Relaxed surfaces of Li5V4O12F (P21/c)

Miller indices refer to the conventional cell with roughly a = 4.7 Å, b = 10.1 Å, c = 11.0 Å, beta = 114.7°. A slab's termination, or an adsorbate's site, needn't be the most stable one. Unless it was free, the lattice is the bulk crystal's, which may come from another functional.

A (13-1) slab (12 F, 60 Li, 144 O and 48 V atoms), relaxed in r2SCAN+rVV10 with the first 96 atoms held:
264
Lattice="9.7216 0 0 -0.1492 17.1231 0 0 0 30.8903" pbc="T T F"
O 0.309 4.135 12.403
O 8.511 6.458 12.537
F 4.861 2.93 12.737
O 4.885 6.345 12.696
F -0.075 11.492 12.737
O 4.687 16.639 12.778
O 1.062 16.526 12.937
O 9.413 1.726 13.072
O 7.663 4.102 13.251
O 3.321 13.207 13.264
O 5.947 13.943 13.313
O 9.573 14.13 13.256
O 6.778 1.391 13.633
Li 8.347 12.664 13.576
V 1.623 1.079 13.695
O 8.157 16.34 13.652
Li 3.271 3.715 13.791
O 4.478 10.794 13.775
Li 1.515 12.244 13.814
O 1.842 10.156 13.915
V 4.84 12.624 13.869
V 3.213 9.231 13.99
O 6.844 11.61 14.011
V -0.046 15.582 14.014
Li 4.886 1.053 14.091
Li 6.16 3.357 14.114
Li -0.05 9.615 14.091
Li 3.462 15.873 14.068
V 9.668 3.647 14.168
O 2.778 7.62 14.171
V 6.409 9.999 14.192
V 4.782 6.606 14.313
O 7.78 9.074 14.268
Li 8.107 6.985 14.368
O 5.145 8.435 14.407
Li 6.351 15.514 14.391
O 2.994 0.715 14.549
V 8.148 1.028 14.487
O 1.465 2.889 14.531
Li 1.275 6.565 14.606
O 0.049 5.099 14.926
O 3.675 5.286 14.869
O 6.301 6.023 14.918
O 1.959 15.127 14.931
O 0.358 0.381 15.111
O 8.56 2.703 15.245
O 4.935 2.59 15.404
F -0.025 7.738 15.445
F 4.761 16.299 15.445
O 4.737 12.885 15.486
O 1.112 12.772 15.645
O 9.313 15.095 15.78
O 7.713 0.348 15.959
O 3.371 9.452 15.972
O 5.997 10.189 16.021
O 9.622 10.376 15.964
Li 8.397 8.91 16.284
O 6.678 14.76 16.341
O 8.207 12.586 16.36
V 1.524 14.448 16.403
O 4.527 7.04 16.483
Li 1.565 8.49 16.522
Li 3.172 17.084 16.499
O 1.892 6.402 16.623
V 4.89 8.87 16.577
V 3.263 5.476 16.698
O 6.894 7.856 16.719
V 0.004 11.828 16.722
Li 0 5.861 16.799
Li 3.512 12.119 16.776
Li 4.786 14.422 16.799
Li 6.061 16.726 16.822
O 2.827 3.865 16.879
V 6.459 6.245 16.9
V 9.568 17.016 16.876
V 4.832 2.852 17.021
O 7.83 5.319 16.976
Li 8.157 3.231 17.076
O 5.194 4.681 17.116
Li 6.401 11.76 17.099
V 8.049 14.397 17.195
O 1.365 16.258 17.239
Li 1.324 2.811 17.314
O 2.894 14.084 17.257
O 0.099 1.345 17.634
O 3.724 1.532 17.577
O 6.351 2.269 17.626
O 2.009 11.373 17.639
O 0.259 13.75 17.819
O 8.461 16.072 17.953
O 4.836 15.959 18.112
F 0.025 3.983 18.153
O 4.787 9.131 18.194
F 4.811 12.545 18.153
O 1.161 9.018 18.353
O 9.363 11.34 18.488
Li 6.048 11.766 7.232
O 5.089 13.62 7.28
F 4.548 10.815 7.373
O 0.892 6.978 7.481
O 8.083 11.786 7.545
O 9.066 9.069 7.649
O 3.545 3.413 7.75
O 9.496 4.378 7.812
O 4.453 0.55 7.891
Li 7.647 3.65 7.944
O 5.962 4.668 8.115
O 6.402 2.061 8.163
Li 4.67 9.253 8.213
O 1.244 10.458 8.22
O 2.92 8.407 8.256
V 1.263 8.599 8.298
O 7.542 16.91 8.333
O 1.764 0.257 8.403
Li 1.772 3.487 8.409
O 8.188 6.669 8.37
O 6.421 8.609 8.356
Li 3.098 11.229 8.377
O 2.912 15.023 8.42
V 5.027 3.314 8.471
V -0.008 5.839 8.523
V 9.235 11.132 8.571
V 6.228 0.377 8.73
Li 3.301 6.494 8.667
V 3.084 16.735 8.697
Li 7.962 13.363 8.847
V 4.688 14.078 8.758
V 7.95 8.496 8.859
Li 9.501 16.913 8.882
O 5.267 15.774 9.047
Li 6.315 6.144 9.202
Li 1.291 14.07 9.258
O 1.873 5.396 9.351
O -0.014 12.537 9.41
O 3.549 12.803 9.457
O 6.177 13.387 9.61
O 0.7 8.151 9.817
O 8.334 10.244 9.765
F 4.504 6.578 10.043
O 4.709 10.046 10.015
F -0.03 15.361 9.98
O 4.822 3.224 10.148
O 1.115 3.138 10.245
O 9.351 5.527 10.358
O 6.07 0.598 10.495
O 3.294 16.865 10.504
O 9.529 0.76 10.574
O 7.926 7.875 10.572
O 8.2 3.016 10.913
V 1.526 4.917 11.001
O 6.711 5.246 10.978
O 4.395 14.552 11.141
Li 4.795 4.945 11.167
O 1.795 13.907 11.196
Li 1.506 15.947 11.165
V 4.9 16.257 11.195
Li 8.395 16.288 11.228
V 0.027 2.219 11.281
Li 3.515 2.61 11.344
V 3.163 12.961 11.259
O 6.712 15.385 11.3
Li 6.218 2.333 11.436
O 2.689 11.358 11.442
Li -0.001 13.091 11.403
V 6.365 13.684 11.428
Li 3.363 7.206 11.546
V 9.493 7.423 11.495
V 4.701 10.337 11.591
Li 7.963 10.678 11.596
O 7.78 12.851 11.571
V 8.069 4.712 11.735
Li 6.406 7.566 11.719
O 5.094 12.172 11.712
O 2.926 4.508 11.781
O 1.41 6.586 11.776
Li 1.267 10.247 12
O 2.056 1.739 12.214
O 3.587 9.023 12.176
O 6.233 9.685 12.197
O 0.036 8.815 12.321
O 9.598 6.669 18.475
O 3.441 5.753 18.731
O 6.086 6.417 18.724
O 7.614 13.752 18.682
Li 8.434 5.176 18.895
O 6.731 11.056 18.872
O 8.279 8.927 18.965
O 4.57 3.291 19.141
V 1.549 10.738 19.115
Li 1.534 4.719 19.247
O 1.874 2.619 19.281
V 4.963 5.114 19.27
V 0.058 8.043 19.336
Li 4.795 10.821 19.312
Li 3.287 7.988 19.39
Li 1.196 16.134 19.367
V 3.297 1.836 19.453
O 7.033 4.035 19.479
Li 3.413 13.162 19.47
O 2.961 0.095 19.627
V 6.546 2.403 19.568
Li 6.253 8.2 19.614
Li 6.209 12.883 19.564
V 9.58 13.212 19.609
O 5.259 0.933 19.707
O 7.845 1.404 19.734
V 4.613 16.364 19.692
Li 0.051 1.936 19.831
O 2.914 10.281 19.94
V 7.962 10.57 19.879
Li 8.271 16.435 19.865
O 1.407 12.469 19.977
O 1.609 7.434 20.321
O -0.014 14.717 20.283
O 3.636 14.864 20.44
O 6.195 15.781 20.44
F 0.455 0.206 20.623
O 0.231 9.866 20.647
O 8.465 12.264 20.641
O 4.848 12.231 20.66
O 8.608 7.207 20.829
F 4.607 8.174 20.758
O 5.069 5.273 20.895
O 1.327 4.966 21.123
O 7.167 9.933 21.163
O 3.45 2.174 21.267
O 6.135 2.626 21.406
O 9.191 3.033 21.421
Li 2.188 0.296 21.556
Li 6.749 4.411 21.557
Li 3.48 9.417 21.658
O 4.165 16.896 21.825
Li 7.91 1.744 21.869
V 1.749 6.714 21.95
Li 4.898 6.835 22.007
V 4.93 1.447 22.158
V 3.51 14.974 22.213
V 6.371 15.936 22.234
Li 2.767 3.955 22.293
V 0.1 4.335 22.279
V 4.85 12.076 22.342
Li 0.104 15.148 22.265
V 8.24 7.011 22.444
V 0.479 9.554 22.407
O 1.901 8.592 22.529
O 7.84 15.272 22.47
O 6.68 0.479 22.592
O 8.146 5.189 22.609
O 3.181 6.197 22.557
Li 8.139 13.061 22.554
O 2.057 15.636 22.603
O 6.628 7.382 22.682
Li 6.249 9.383 22.722
O 4.584 10.463 22.75
O 3.378 13.267 22.691
O 6.324 12.511 22.907
O 0.448 6.414 23.019
F 0.089 13.57 23.028
O 8.899 8.631 23.126
Li 1.54 12.63 23.117
O 5.133 15.06 23.115
O 0.765 10.93 23.195
O 1.033 3.696 23.441
O 4.579 1.927 23.618

A (102) slab (12 F, 60 Li, 144 O and 48 V atoms), relaxed in r2SCAN+rVV10 with the first 94 atoms held:
264
Lattice="10.0175 0 0 0 16.8666 0 0 0 30.7364" pbc="T T F"
O 4.835 6.913 12.616
O 0.174 15.346 12.616
F 0 1.892 12.7
F 5.009 10.325 12.7
O 9.844 5.303 12.784
O 5.182 13.737 12.784
O 6.439 0.06 13.186
O 8.587 8.493 13.186
O 1.102 7.8 13.429
O 3.906 16.233 13.429
O 5.442 2.642 13.623
O 9.584 11.076 13.623
O 8.053 3.361 13.803
O 6.973 11.794 13.803
V 4.702 0.777 13.873
V 3.428 3.542 13.933
V 0.307 9.21 13.873
V 1.58 11.975 13.933
Li 1.314 1.006 14.02
Li 8.651 1.533 14.031
Li 0 3.783 14.034
O 6.91 5.802 14.015
Li 1.366 6.033 14.037
Li 8.704 6.56 14.048
Li 3.695 9.439 14.02
Li 6.375 9.966 14.031
Li 5.009 12.216 14.034
O 8.116 14.235 14.015
Li 3.642 14.467 14.037
Li 6.323 14.994 14.048
O 3.107 1.765 14.053
V 6.589 4.024 14.135
O 1.901 10.198 14.053
V 8.437 12.457 14.135
V 5.315 6.79 14.196
V 9.711 15.223 14.196
O 1.964 4.205 14.265
O 3.044 12.638 14.265
O 4.575 4.924 14.446
O 0.434 13.357 14.446
O 6.111 8.199 14.639
O 8.915 16.633 14.639
O 3.578 7.506 14.882
O 1.431 15.94 14.882
O 0.174 2.263 15.284
O 4.835 10.696 15.284
F 0 5.675 15.368
F 5.009 14.108 15.368
O 5.182 0.653 15.452
O 9.844 9.086 15.452
O 6.439 3.843 15.855
O 8.587 12.276 15.855
O 3.906 3.15 16.098
O 1.102 11.583 16.098
O 5.442 6.425 16.291
O 9.584 14.859 16.291
V 4.702 4.56 16.541
O 8.053 7.144 16.471
V 0.307 12.993 16.541
O 6.973 15.577 16.471
V 3.428 7.325 16.601
V 1.58 15.758 16.601
O 8.116 1.151 16.683
Li 3.642 1.383 16.705
Li 6.323 1.91 16.716
Li 1.314 4.789 16.688
Li 8.651 5.316 16.699
O 3.107 5.548 16.721
Li 0 7.566 16.702
O 6.91 9.585 16.683
Li 1.366 9.817 16.705
Li 8.704 10.343 16.716
Li 3.695 13.222 16.688
Li 6.375 13.749 16.699
O 1.901 13.981 16.721
Li 5.009 15.999 16.702
V 6.589 7.807 16.803
V 8.437 16.241 16.803
V 9.711 2.139 16.864
O 1.964 7.988 16.933
V 5.315 10.573 16.864
O 3.044 16.421 16.933
O 0.434 0.274 17.114
O 4.575 8.707 17.114
O 8.915 3.549 17.307
O 6.111 11.983 17.307
O 1.431 2.856 17.55
O 3.578 11.289 17.55
F 5.009 1.024 18.036
O 0.174 6.046 17.952
F 0 9.458 18.036
O 4.835 14.479 17.952
O 5.182 4.436 18.12
O 9.844 12.869 18.12
O 0.285 8.117 7.255
O 4.747 16.484 7.269
F 4.869 2.499 7.484
O 8.464 1.392 7.889
O 6.582 9.865 7.9
O 9.736 3.858 8.02
Li 3.458 1.553 8.064
Li 6.587 2.097 8.074
O 5.322 12.272 8.085
Li 4.83 4.092 8.274
O 8.272 6.565 8.314
O 4.329 8.535 8.252
O 0.694 0.087 8.354
O 1.725 2.6 8.363
O 7.044 4.153 8.406
O 2.934 4.975 8.387
Li 7.138 8.121 8.42
O 3.285 11.034 8.431
O 6.795 14.996 8.431
V 10.007 1.579 8.532
V 5.018 10.013 8.525
O 8.034 12.584 8.55
O 2.077 13.408 8.472
V 8.474 4.867 8.722
V 9.894 7.633 8.705
V 5.172 16.063 8.738
V 1.509 4.27 8.827
Li 3.481 6.925 8.806
Li 8.094 10.606 8.82
V 6.564 13.294 8.811
Li 7.934 16.591 8.751
Li 1.591 10.199 8.88
V 3.516 12.715 8.887
Li 0.012 13.11 8.92
Li 1.609 15.417 8.959
O 0.581 5.933 9.056
O 4.462 14.336 9.091
O 6.164 0.49 9.37
O 8.847 8.889 9.36
O 1.484 8.386 9.596
O 3.507 16.784 9.559
O 0.252 11.457 9.896
O 4.818 3.293 10.008
F 0.228 14.563 10.035
F 4.72 6.453 10.105
O 9.767 1.769 10.196
O 5.254 10.106 10.195
O 8.698 4.722 10.494
O 6.316 13.114 10.547
O 1.294 4.108 10.603
O 3.713 12.519 10.648
O 9.615 7.221 11.04
O 5.418 15.657 11.033
O 6.982 7.923 11.102
Li 4.95 8.302 11.07
O 8.061 16.41 11.067
V 0.225 5.554 11.206
Li 6.231 6.114 11.186
V 4.753 14.018 11.225
Li 1.299 2.313 11.307
Li 8.621 2.869 11.333
V 1.627 8.186 11.33
O 8.116 10.418 11.295
Li 8.814 14.62 11.274
V 3.387 16.662 11.289
V 6.62 0.28 11.44
O 6.92 1.998 11.356
O 1.928 6.422 11.426
V 8.407 8.661 11.437
Li 3.789 10.683 11.355
Li 6.341 11.199 11.445
O 3.069 14.869 11.418
Li 9.939 0.263 11.458
V 5.294 3.038 11.524
Li 3.683 5.635 11.453
V 9.756 11.408 11.482
Li 1.325 14.077 11.529
O 1.935 0.474 11.611
O 3.068 8.889 11.634
O 4.586 1.127 11.748
O 0.428 9.553 11.784
O 8.922 12.806 11.891
O 6.154 4.412 12.008
O 3.575 3.734 12.224
O 1.421 12.144 12.209
O 6.43 7.638 18.527
O 8.584 16.049 18.513
O 1.145 15.371 18.728
O 3.913 6.976 18.845
O 9.595 1.789 18.988
O 5.437 10.23 18.952
O 6.944 2.442 19.125
O 8.077 10.894 19.102
Li 6.334 5.706 19.207
V 0.285 16.745 19.212
V 1.611 2.636 19.297
Li 4.931 2.652 19.279
O 8.078 4.913 19.318
V 4.747 8.374 19.254
Li 1.332 8.583 19.291
V 3.398 11.122 19.3
O 6.937 13.361 19.311
Li 8.692 14.147 19.284
Li 3.612 0.047 19.404
Li 6.308 0.603 19.43
O 1.911 0.918 19.381
V 8.395 3.12 19.447
Li 8.798 9.1 19.381
O 3.107 9.364 19.442
V 6.635 11.596 19.407
Li 3.805 5.162 19.462
V 9.762 5.764 19.511
V 5.234 14.228 19.53
O 1.973 11.859 19.635
Li 1.223 13.668 19.551
O 3.052 3.372 19.669
O 0.41 4.125 19.703
Li 9.959 11.481 19.666
O 4.606 12.561 19.696
O 8.721 7.264 20.089
O 6.303 15.675 20.133
O 1.307 6.668 20.19
O 3.689 15.06 20.243
O 4.758 1.147 20.54
O 0.245 9.677 20.542
F 9.729 13.329 20.632
F 5.237 5.219 20.702
O 9.827 16.49 20.728
O 5.261 8.326 20.84
O 6.493 11.396 21.141
O 8.516 2.999 21.178
O 1.155 2.426 21.366
O 3.838 10.893 21.376
O 9.471 5.447 21.645
O 5.589 13.85 21.68
Li 6.618 4.365 21.777
Li 5.02 6.672 21.816
V 8.525 7.068 21.849
V 1.556 6.488 21.926
Li 3.086 9.177 21.917
Li 6.6 9.583 21.856
Li 8.49 12.857 21.931
V 6.517 15.512 21.91
Li 2.925 3.191 21.986
V 0.163 3.719 21.999
V 4.885 12.15 22.032
V 3.465 14.915 22.014
V 4.998 1.337 22.204
O 3.025 7.199 22.186
V 0.01 9.77 22.211
O 1.787 4.787 22.306
O 7.086 6.375 22.265
O 8.294 8.748 22.306
Li 2.129 11.661 22.316
O 7.943 14.807 22.349
O 2.035 15.629 22.33
O 6.734 0.316 22.373
O 5.703 2.829 22.383
O 3.263 13.218 22.422
O 9.337 11.248 22.484
Li 9.839 15.69 22.463
Li 1.578 0.819 22.662
Li 8.467 1.363 22.673
O 0.313 7.51 22.652
O 4.728 15.925 22.717
O 3.455 1.524 22.847
O 1.573 9.918 22.837
F 9.878 0.417 23.252
O 9.756 3.299 23.467
O 5.294 11.666 23.482
